Relaxed crystal structures

TlBa2F7 (P21/c), relaxed in r2SCAN+rVV10:
{"group": "P2_1/c", "cell": {"a": 5.655, "b": 13.023, "c": 8.771, "beta": 90.52}, "sites": [["Tl", "4e", 0.2229, 0.1229, 0.21], ["Ba", "4e", 0.2558, 0.0629, 0.6738], ["Ba", "4e", 0.2583, 0.7207, 0.5565], ["F", "4e", 0.0041, 0.1047, 0.4209], ["F", "4e", 0.0054, 0.2336, 0.6958], ["F", "4e", 0.1299, 0.5718, 0.3754], ["F", "4e", 0.281, 0.5438, 0.7228], ["F", "4e", 0.2844, 0.1415, 0.9649], ["F", "4e", 0.4817, 0.2473, 0.6916], ["F", "4e", 0.4822, 0.1041, 0.404]]}

BaTiF6 (R-3m), relaxed in r2SCAN+rVV10:
{"group": "R-3m", "cell": {"a": 7.359, "c": 7.174}, "sites": [["Ba", "3a", 0, 0, 0], ["Ti", "3b", 0, 0, 0.5], ["F", "18h", 0.1169, 0.8831, 0.6572]]}

BaTeF6 (R-3), relaxed in r2SCAN+rVV10:
{"group": "R-3", "cell": {"a": 7.38, "c": 7.526}, "sites": [["Ba", "3a", 0, 0, 0], ["Te", "3b", 0, 0, 0.5], ["F", "18f", 0.0551, 0.2376, 0.6791]]}

BaNbF7 (P21/m), relaxed in r2SCAN+rVV10:
{"group": "P2_1/m", "cell": {"a": 4.905, "b": 7.483, "c": 6.946, "beta": 94.07}, "sites": [["Ba", "2e", 0.9594, 0.25, 0.1863], ["Nb", "2e", 0.5448, 0.25, 0.7116], ["F", "2e", 0.414, 0.25, -0.0226], ["F", "2e", 0.3884, 0.25, 0.4439], ["F", "2e", 0.8575, 0.25, 0.5598], ["F", "4f", 0.3273, 0.4621, 0.7019], ["F", "4f", 0.8014, 0.4223, 0.853]]}

Ba2SbF7 (P21/c), relaxed in r2SCAN+rVV10:
{"group": "P2_1/c", "cell": {"a": 5.479, "b": 13.242, "c": 8.885, "beta": 88.87}, "sites": [["Sb", "4e", 0.2252, 0.1094, 0.1758], ["Ba", "4e", 0.2642, 0.0698, 0.6567], ["Ba", "4e", 0.2557, 0.7265, 0.5787], ["F", "4e", 0.0374, 0.1087, 0.3857], ["F", "4e", 0.0304, 0.2586, 0.6721], ["F", "4e", 0.1162, 0.5635, 0.3876], ["F", "4e", 0.2275, 0.5696, 0.7608], ["F", "4e", 0.2471, 0.1551, 0.9344], ["F", "4e", 0.4914, 0.2527, 0.675], ["F", "4e", 0.5203, 0.1002, 0.4103]]}

Ba2AsF7 (P21/c), relaxed in r2SCAN+rVV10:
{"group": "P2_1/c", "cell": {"a": 5.878, "b": 12.979, "c": 8.645, "beta": 88.29}, "sites": [["As", "4e", 0.2028, 0.115, 0.1932], ["Ba", "4e", 0.2685, 0.0665, 0.6624], ["Ba", "4e", 0.2597, 0.7316, 0.5628], ["F", "4e", 0.0205, 0.0963, 0.4049], ["F", "4e", 0.0204, 0.2379, 0.6817], ["F", "4e", 0.0709, 0.5751, 0.378], ["F", "4e", 0.2683, 0.5281, 0.6953], ["F", "4e", 0.2899, 0.1266, 0.9759], ["F", "4e", 0.5211, 0.2262, 0.6884], ["F", "4e", 0.52, 0.0983, 0.4166]]}

BaTeF6 (P21/m), relaxed in r2SCAN:
{"group": "P2_1/m", "cell": {"a": 4.568, "b": 7.535, "c": 7.278, "beta": 97.16}, "sites": [["Ba", "2e", 0.9349, 0.25, 0.1921], ["Te", "2e", 0.5284, 0.25, 0.6957], ["F", "2e", 0.3345, 0.25, 0.9159], ["F", "2e", 0.4612, 0.25, 0.3562], ["F", "4f", 0.219, 0.4265, 0.6267], ["F", "4f", 0.7576, 0.4384, 0.8663]]}

BaTeF6 (P-1), relaxed in r2SCAN+rVV10:
{"group": "P-1", "cell": {"a": 4.726, "b": 7.029, "c": 7.085, "alpha": 88.21, "beta": 97.31, "gamma": 86.45}, "sites": [["Ba", "2i", 0.9495, 0.2586, 0.2112], ["Te", "2i", 0.5039, 0.2266, 0.7029], ["F", "2i", 0.3238, 0.3055, 0.9187], ["F", "2i", 0.4712, 0.1724, 0.3489], ["F", "2i", 0.2699, 0.4543, 0.5864], ["F", "2i", 0.1199, 0.1131, 0.6483], ["F", "2i", 0.7636, 0.4238, 0.8201], ["F", "2i", 0.7315, 0.0595, 0.9238]]}

Ba2HgF6 (P21/c), relaxed in r2SCAN:
{"group": "P2_1/c", "cell": {"a": 6.036, "b": 12.963, "c": 8.678, "beta": 92.11}, "sites": [["Hg", "4e", 0.2548, 0.1092, 0.1745], ["Ba", "4e", 0.2677, 0.0759, 0.6457], ["Ba", "4e", 0.2278, 0.7372, 0.5965], ["F", "4e", 0.011, 0.0851, 0.378], ["F", "4e", 0.0163, 0.2436, 0.658], ["F", "4e", 0.3679, 0.5564, 0.6776], ["F", "4e", 0.1351, 0.1108, 0.9274], ["F", "4e", 0.507, 0.2552, 0.6449], ["F", "4e", 0.5032, 0.0982, 0.393]]}

BaTeF6 (P212121), relaxed in r2SCAN:
{"group": "P2_12_12_1", "cell": {"a": 7.281, "b": 8.079, "c": 8.066}, "sites": [["Ba", "4a", 0.8683, 0.8336, 0.8702], ["Te", "4a", 0.1248, 0.1654, 0.1346], ["F", "4a", 0.3808, 0.087, 0.1212], ["F", "4a", 0.3075, 0.3105, 0.3373], ["F", "4a", 0.0251, 0.1164, 0.3617], ["F", "4a", 0.1205, 0.104, 0.891], ["F", "4a", 0.8453, 0.1261, 0.0852], ["F", "4a", 0.102, 0.9258, 0.1394]]}

BaTeF6 (P212121), relaxed in r2SCAN+rVV10:
{"group": "P2_12_12_1", "cell": {"a": 7.22, "b": 7.938, "c": 7.997}, "sites": [["Ba", "4a", 0.865, 0.8376, 0.8695], ["Te", "4a", 0.1283, 0.1687, 0.1326], ["F", "4a", 0.3851, 0.0876, 0.1182], ["F", "4a", 0.3095, 0.3165, 0.3305], ["F", "4a", 0.028, 0.1173, 0.3619], ["F", "4a", 0.124, 0.1025, 0.8878], ["F", "4a", 0.8438, 0.1264, 0.0817], ["F", "4a", 0.1034, 0.9246, 0.1384]]}

BaTeF6 (Cm), relaxed in r2SCAN:
{"group": "Cm", "cell": {"a": 6.953, "b": 7.673, "c": 4.727, "beta": 96.99}, "sites": [["Ba", "2a", 0, 0, 0], ["Te", "2a", 0.4908, 0, 0.5689], ["F", "2a", 0.1434, 0, 0.5153], ["F", "2a", 0.7242, 0, 0.3915], ["F", "4b", 0.1642, 0.314, 0.8058], ["F", "4b", 0.4187, 0.1722, 0.2683]]}

BaTeF6 (Cm), relaxed in r2SCAN+rVV10:
{"group": "Cm", "cell": {"a": 6.858, "b": 7.582, "c": 4.717, "beta": 96.68}, "sites": [["Ba", "2a", 0, 0, 0], ["Te", "2a", 0.4891, 0, 0.5716], ["F", "2a", 0.1454, 0, 0.5139], ["F", "2a", 0.7271, 0, 0.3945], ["F", "4b", 0.1665, 0.3105, 0.8083], ["F", "4b", 0.4187, 0.1735, 0.2704]]}

BaTeF6 (P21), relaxed in r2SCAN+rVV10:
{"group": "P2_1", "cell": {"a": 4.879, "b": 7.201, "c": 6.858, "beta": 96.99}, "sites": [["Ba", "2a", 0.0248, 0, 0.2933], ["Te", "2a", 0.4871, 0.0331, 0.8128], ["F", "2a", 0.1342, 0.6438, 0.081], ["F", "2a", 0.1994, 0.1968, 0.6005], ["F", "2a", 0.2354, 0.8417, 0.6764], ["F", "2a", 0.2877, 0.3122, 0.151], ["F", "2a", 0.3511, 0.5431, 0.4278], ["F", "2a", 0.4916, 0.9399, 0.1389]]}

BaTeF6 (P21/c), relaxed in r2SCAN+rVV10:
{"group": "P2_1/c", "cell": {"a": 4.627, "b": 12.59, "c": 8.562, "beta": 101.11}, "sites": [["Ba", "4e", 0.1493, 0.0062, 0.2868], ["Te", "4e", 0.405, 0.7268, 0.5378], ["F", "4e", 0.1287, 0.6017, 0.4933], ["F", "4e", 0.2005, 0.7064, 0.8321], ["F", "4e", 0.2196, 0.1944, 0.4534], ["F", "4e", 0.2975, 0.5555, 0.0836], ["F", "4e", 0.3617, 0.1167, 0.8231], ["F", "4e", 0.4347, 0.1525, 0.1201]]}
